Relaxed structures from a DFT study of HNMe2 adsorbed on Ge(100)-(2×1), with one H on each dimer atom

They can include metastable forms and reference structures, such as a clean host or a free molecule. Learned potentials proposed many of the starting structures, and made any amorphous part.

A slab (C2Ge56H31N), relaxed in r2SCAN+rVV10 with the first 32 atoms held:
90
Lattice="11.3135 0 0 0 11.3135 0 0 0 32" pbc="T T F"
H 3.677 0.849 5.007
H 9.331 0.846 5
H 4.808 1.98 5.007
H 10.467 1.982 5
H 0.846 3.674 5
H 6.505 3.677 5.007
H 1.982 4.811 5
H 7.637 4.808 5.007
H 3.674 6.503 5
H 9.334 6.505 5.007
H 4.811 7.639 5
H 10.465 7.637 5.007
H 0.849 9.334 5.007
H 6.503 9.331 5
H 1.98 10.465 5.007
H 7.639 10.467 5
Ge 2.828 0 5.937
Ge 8.485 0 5.937
Ge 0 2.828 5.937
Ge 5.657 2.828 5.937
Ge 2.828 5.657 5.937
Ge 8.485 5.657 5.937
Ge 0 8.485 5.937
Ge 5.657 8.485 5.937
Ge 1.414 1.414 7.352
Ge 7.071 1.414 7.352
Ge 4.243 4.243 7.352
Ge 9.899 4.243 7.352
Ge 1.414 7.071 7.352
Ge 7.071 7.071 7.352
Ge 4.243 9.899 7.352
Ge 9.899 9.899 7.352
Ge 11.291 0.024 8.758
Ge 8.507 2.808 8.759
Ge 2.804 2.851 8.756
Ge 0.02 5.634 8.758
Ge 5.638 5.679 8.759
Ge 2.853 8.463 8.758
Ge 8.463 8.504 8.758
Ge 5.679 11.289 8.757
Ge 4.24 1.412 10.077
Ge 7.075 4.246 10.089
Ge 9.898 7.069 10.086
Ge 1.415 9.9 10.079
Ge 9.899 1.417 10.254
Ge 1.412 4.243 10.253
Ge 4.246 7.07 10.255
Ge 7.071 9.896 10.253
Ge 2.828 -0.001 11.442
Ge 5.653 2.826 11.435
Ge 0.002 8.487 11.438
Ge 8.489 5.657 11.461
Ge 11.312 2.831 11.719
Ge 2.826 5.659 11.708
Ge 5.661 8.482 11.719
Ge 8.488 11.309 11.707
Ge 1.496 1.329 13.001
Ge 6.984 1.49 12.986
Ge 4.32 4.157 12.991
Ge 9.823 4.329 13.025
Ge 7.16 6.992 13.023
Ge 1.324 7.149 12.994
Ge 9.979 9.809 12.995
Ge 4.158 9.979 13.001
Ge 7.945 3.347 14.249
Ge 5.125 0.53 14.255
Ge 3.36 2.295 14.256
Ge 6.181 5.115 14.253
Ge 10.787 6.197 14.282
Ge 9.026 7.957 14.281
Ge 2.292 9.011 14.252
Ge 0.527 10.777 14.253
H 5.509 0.158 15.698
H 2.987 2.676 15.7
H 8.292 2.926 15.691
H 5.776 5.467 15.698
H 11.234 5.838 15.704
H 8.661 8.396 15.704
H 2.669 8.634 15.697
H 0.151 11.154 15.698
H 7.766 4.878 16.86
N 8.488 5.553 17.082
H 9.935 4.045 17.22
H 7.062 7.067 17.317
C 9.555 4.881 17.808
C 7.902 6.634 17.86
H 10.379 5.581 17.967
H 8.649 7.418 18.006
H 9.241 4.504 18.794
H 7.552 6.315 18.855

A slab (C2Ge56H31N), relaxed in r2SCAN+rVV10 with the first 32 atoms held:
90
Lattice="11.3135 0 0 0 11.3135 0 0 0 32" pbc="T T F"
H 3.677 0.849 5.007
H 9.331 0.846 5
H 4.808 1.98 5.007
H 10.467 1.982 5
H 0.846 3.674 5
H 6.505 3.677 5.007
H 1.982 4.811 5
H 7.637 4.808 5.007
H 3.674 6.503 5
H 9.334 6.505 5.007
H 4.811 7.639 5
H 10.465 7.637 5.007
H 0.849 9.334 5.007
H 6.503 9.331 5
H 1.98 10.465 5.007
H 7.639 10.467 5
Ge 2.828 0 5.937
Ge 8.485 0 5.937
Ge 0 2.828 5.937
Ge 5.657 2.828 5.937
Ge 2.828 5.657 5.937
Ge 8.485 5.657 5.937
Ge 0 8.485 5.937
Ge 5.657 8.485 5.937
Ge 1.414 1.414 7.352
Ge 7.071 1.414 7.352
Ge 4.243 4.243 7.352
Ge 9.899 4.243 7.352
Ge 1.414 7.071 7.352
Ge 7.071 7.071 7.352
Ge 4.243 9.899 7.352
Ge 9.899 9.899 7.352
Ge 11.292 0.021 8.758
Ge 8.507 2.807 8.757
Ge 2.806 2.853 8.758
Ge 0.022 5.636 8.758
Ge 5.633 5.68 8.758
Ge 2.849 8.463 8.758
Ge 8.464 8.506 8.758
Ge 5.678 11.291 8.757
Ge 4.242 1.415 10.081
Ge 7.071 4.243 10.082
Ge 9.903 7.073 10.085
Ge 1.412 9.896 10.085
Ge 9.902 1.416 10.251
Ge 1.417 4.248 10.255
Ge 4.237 7.068 10.256
Ge 7.069 9.897 10.251
Ge 2.827 0 11.441
Ge 5.658 2.827 11.443
Ge 8.485 5.658 11.441
Ge 0.01 8.476 11.454
Ge 0.002 2.835 11.71
Ge 2.824 5.661 11.727
Ge 5.65 8.484 11.71
Ge 8.488 11.311 11.703
Ge 1.494 1.334 12.996
Ge 6.994 1.491 12.992
Ge 4.327 4.158 13.003
Ge 9.822 4.333 13
Ge 7.151 6.991 12.996
Ge 1.334 7.152 13.036
Ge 9.981 9.818 12.993
Ge 4.152 9.977 13
Ge 5.136 0.519 14.249
Ge 7.966 3.349 14.249
Ge 3.371 2.28 14.25
Ge 6.205 5.114 14.251
Ge 10.77 6.197 14.273
Ge 9.008 7.962 14.253
Ge 2.288 9.029 14.273
Ge 0.524 10.79 14.253
H 5.508 0.15 15.696
H 3.014 2.634 15.705
H 8.335 2.978 15.696
H 5.852 5.471 15.705
H 11.093 5.829 15.725
H 8.624 8.343 15.694
H 2.656 8.706 15.725
H 0.142 11.175 15.694
H 3.397 5.091 15.891
N 2.799 5.691 16.451
H 1.359 4.178 16.638
H 4.312 7.129 16.638
C 1.93 4.86 17.27
C 3.63 6.558 17.27
H 1.219 5.499 17.799
H 2.992 7.269 17.8
H 2.473 4.266 18.023
H 4.224 6.015 18.022

A slab (C2Ge56H31N), relaxed in r2SCAN+rVV10 with the first 32 atoms held:
90
Lattice="11.3135 0 0 0 11.3135 0 0 0 32" pbc="T T F"
H 3.677 0.849 5.007
H 9.331 0.846 5
H 4.808 1.98 5.007
H 10.467 1.982 5
H 0.846 3.674 5
H 6.505 3.677 5.007
H 1.982 4.811 5
H 7.637 4.808 5.007
H 3.674 6.503 5
H 9.334 6.505 5.007
H 4.811 7.639 5
H 10.465 7.637 5.007
H 0.849 9.334 5.007
H 6.503 9.331 5
H 1.98 10.465 5.007
H 7.639 10.467 5
Ge 2.828 0 5.937
Ge 8.485 0 5.937
Ge 0 2.828 5.937
Ge 5.657 2.828 5.937
Ge 2.828 5.657 5.937
Ge 8.485 5.657 5.937
Ge 0 8.485 5.937
Ge 5.657 8.485 5.937
Ge 1.414 1.414 7.352
Ge 7.071 1.414 7.352
Ge 4.243 4.243 7.352
Ge 9.899 4.243 7.352
Ge 1.414 7.071 7.352
Ge 7.071 7.071 7.352
Ge 4.243 9.899 7.352
Ge 9.899 9.899 7.352
Ge 11.292 0.021 8.758
Ge 8.507 2.807 8.758
Ge 2.807 2.851 8.757
Ge 0.023 5.635 8.757
Ge 5.635 5.679 8.759
Ge 2.851 8.463 8.759
Ge 8.461 8.507 8.757
Ge 5.678 11.291 8.757
Ge 4.242 1.414 10.083
Ge 7.071 4.243 10.085
Ge 9.899 7.071 10.08
Ge 1.415 9.9 10.085
Ge 9.899 1.414 10.253
Ge 1.417 4.245 10.252
Ge 4.244 7.072 10.256
Ge 7.066 9.896 10.253
Ge 2.831 -0.001 11.448
Ge 5.655 2.828 11.445
Ge 8.487 5.659 11.444
Ge 11.312 8.484 11.442
Ge 0.004 2.831 11.707
Ge 2.83 5.659 11.717
Ge 5.654 8.484 11.722
Ge 8.481 11.31 11.707
Ge 1.497 1.337 12.998
Ge 6.987 1.49 12.997
Ge 4.325 4.158 13.007
Ge 9.823 4.325 12.996
Ge 7.156 6.987 13.007
Ge 1.33 7.156 13.003
Ge 9.976 9.816 12.994
Ge 4.157 9.981 13.014
Ge 7.965 3.348 14.248
Ge 0.517 10.793 14.248
Ge 5.127 0.531 14.267
Ge 3.359 2.296 14.266
Ge 6.204 5.11 14.252
Ge 10.785 6.186 14.261
Ge 9.021 7.952 14.261
Ge 2.276 9.03 14.256
H 5.511 0.161 15.71
H 2.98 2.675 15.708
H 8.339 2.975 15.694
H 5.865 5.462 15.709
H 11.162 5.808 15.704
H 5.333 8.062 15.727
H 8.655 8.331 15.707
H 2.61 8.675 15.71
H 0.14 11.168 15.691
H 3.689 6.3 16.326
C 5.407 8.298 16.808
H 6.41 8.676 17.009
H 4.695 9.101 17.013
C 3.833 6.564 17.39
H 5.855 6.478 17.589
N 5.12 7.17 17.67
H 3.038 7.262 17.663
H 3.71 5.66 17.988

A slab (C2Ge56H31N), relaxed in r2SCAN+rVV10 with the first 32 atoms held:
90
Lattice="11.3135 0 0 0 11.3135 0 0 0 32" pbc="T T F"
H 3.677 0.849 5.007
H 9.331 0.846 5
H 4.808 1.98 5.007
H 10.467 1.982 5
H 0.846 3.674 5
H 6.505 3.677 5.007
H 1.982 4.811 5
H 7.637 4.808 5.007
H 3.674 6.503 5
H 9.334 6.505 5.007
H 4.811 7.639 5
H 10.465 7.637 5.007
H 0.849 9.334 5.007
H 6.503 9.331 5
H 1.98 10.465 5.007
H 7.639 10.467 5
Ge 2.828 0 5.937
Ge 8.485 0 5.937
Ge 0 2.828 5.937
Ge 5.657 2.828 5.937
Ge 2.828 5.657 5.937
Ge 8.485 5.657 5.937
Ge 0 8.485 5.937
Ge 5.657 8.485 5.937
Ge 1.414 1.414 7.352
Ge 7.071 1.414 7.352
Ge 4.243 4.243 7.352
Ge 9.899 4.243 7.352
Ge 1.414 7.071 7.352
Ge 7.071 7.071 7.352
Ge 4.243 9.899 7.352
Ge 9.899 9.899 7.352
Ge 11.292 0.023 8.757
Ge 8.508 2.807 8.757
Ge 2.806 2.851 8.759
Ge 0.022 5.635 8.759
Ge 5.634 5.679 8.757
Ge 2.85 8.462 8.757
Ge 8.464 8.506 8.758
Ge 5.679 11.291 8.758
Ge 4.242 1.415 10.084
Ge 7.072 4.244 10.081
Ge 9.899 7.071 10.086
Ge 1.413 9.899 10.081
Ge 9.903 1.418 10.253
Ge 1.414 4.243 10.256
Ge 4.239 7.067 10.253
Ge 7.072 9.899 10.253
Ge 5.659 2.83 11.444
Ge 8.484 5.655 11.446
Ge 0.002 8.486 11.446
Ge 2.827 11.312 11.444
Ge 8.49 0.002 11.708
Ge 0 2.833 11.72
Ge 2.824 5.657 11.72
Ge 5.655 8.48 11.708
Ge 1.498 1.331 13.005
Ge 6.997 1.498 12.996
Ge 4.327 4.159 13.005
Ge 9.822 4.338 13.01
Ge 7.151 6.989 13
Ge 1.32 7.149 13.009
Ge 9.982 9.82 12.999
Ge 4.159 9.974 12.995
Ge 5.14 0.518 14.245
Ge 3.379 2.278 14.251
Ge 7.959 3.361 14.261
Ge 6.19 5.125 14.263
Ge 10.775 6.197 14.285
Ge 9.013 7.958 14.254
Ge 2.297 9.013 14.26
Ge 0.532 10.782 14.263
H 5.511 0.146 15.692
H 3.034 2.623 15.707
H 8.33 2.979 15.706
H 5.809 5.502 15.707
H 11.128 5.841 15.742
H 8.626 8.344 15.693
H 2.678 8.642 15.705
H 0.155 11.162 15.707
H 0.438 3.419 15.952
H 2.239 5.203 15.998
C 0.469 3.442 17.048
C 2.187 5.147 17.092
H 1.167 2.654 17.371
H 10.784 3.198 17.413
H 2.961 4.436 17.419
N 0.842 4.774 17.485
H 2.428 6.135 17.486
H 0.733 4.857 18.487

A slab (C2Ge56H31N), relaxed in r2SCAN+rVV10 with the first 32 atoms held:
90
Lattice="11.3135 0 0 0 11.3135 0 0 0 32" pbc="T T F"
H 3.677 0.849 5.007
H 9.331 0.846 5
H 4.808 1.98 5.007
H 10.467 1.982 5
H 0.846 3.674 5
H 6.505 3.677 5.007
H 1.982 4.811 5
H 7.637 4.808 5.007
H 3.674 6.503 5
H 9.334 6.505 5.007
H 4.811 7.639 5
H 10.465 7.637 5.007
H 0.849 9.334 5.007
H 6.503 9.331 5
H 1.98 10.465 5.007
H 7.639 10.467 5
Ge 2.828 0 5.937
Ge 8.485 0 5.937
Ge 0 2.828 5.937
Ge 5.657 2.828 5.937
Ge 2.828 5.657 5.937
Ge 8.485 5.657 5.937
Ge 0 8.485 5.937
Ge 5.657 8.485 5.937
Ge 1.414 1.414 7.352
Ge 7.071 1.414 7.352
Ge 4.243 4.243 7.352
Ge 9.899 4.243 7.352
Ge 1.414 7.071 7.352
Ge 7.071 7.071 7.352
Ge 4.243 9.899 7.352
Ge 9.899 9.899 7.352
Ge 2.852 8.461 8.75
Ge 11.283 0.029 8.755
Ge 2.828 2.843 8.76
Ge 8.508 2.805 8.763
Ge 0.003 5.642 8.759
Ge 5.633 5.681 8.756
Ge 8.47 8.487 8.762
Ge 5.672 11.309 8.759
Ge 4.277 1.445 10.134
Ge 7.065 4.248 10.087
Ge 9.867 7.037 10.135
Ge 1.414 9.898 10.061
Ge 1.404 4.231 10.208
Ge 4.243 7.073 10.248
Ge 7.083 9.913 10.213
Ge 9.897 1.414 10.262
Ge 0.004 8.482 11.426
Ge 2.83 11.309 11.425
Ge 5.733 2.846 11.53
Ge 8.465 5.582 11.531
Ge 8.45 0.008 11.702
Ge 11.309 2.862 11.691
Ge 2.787 5.656 11.665
Ge 5.659 8.529 11.668
Ge 1.469 1.323 12.948
Ge 4.242 4.142 12.982
Ge 7.162 7.066 12.989
Ge 1.325 7.152 12.99
Ge 9.986 9.836 12.953
Ge 4.162 9.993 12.992
Ge 7.105 1.547 13.094
Ge 9.777 4.209 13.079
Ge 5.162 0.539 14.231
Ge 3.321 2.244 14.237
Ge 10.784 6.142 14.227
Ge 9.073 7.973 14.239
Ge 2.29 9.024 14.239
Ge 0.522 10.788 14.236
Ge 5.478 5.822 14.256
Ge 8.346 2.988 14.68
H 4.483 6.801 14.923
H 9.416 1.913 15.073
H 5.443 0.16 15.702
H 2.894 2.616 15.671
H 7.033 4.531 15.727
H 11.163 5.855 15.696
H 8.72 8.406 15.678
H 2.663 8.65 15.688
H 0.148 11.167 15.679
N 6.215 5.138 16.009
H 5.139 3.343 16.143
H 7.41 6.842 16.325
C 5.269 4.257 16.719
H 4.307 4.758 16.832
C 6.685 6.239 16.869
H 5.839 6.864 17.153
H 5.672 4.004 17.701
H 7.155 5.828 17.764
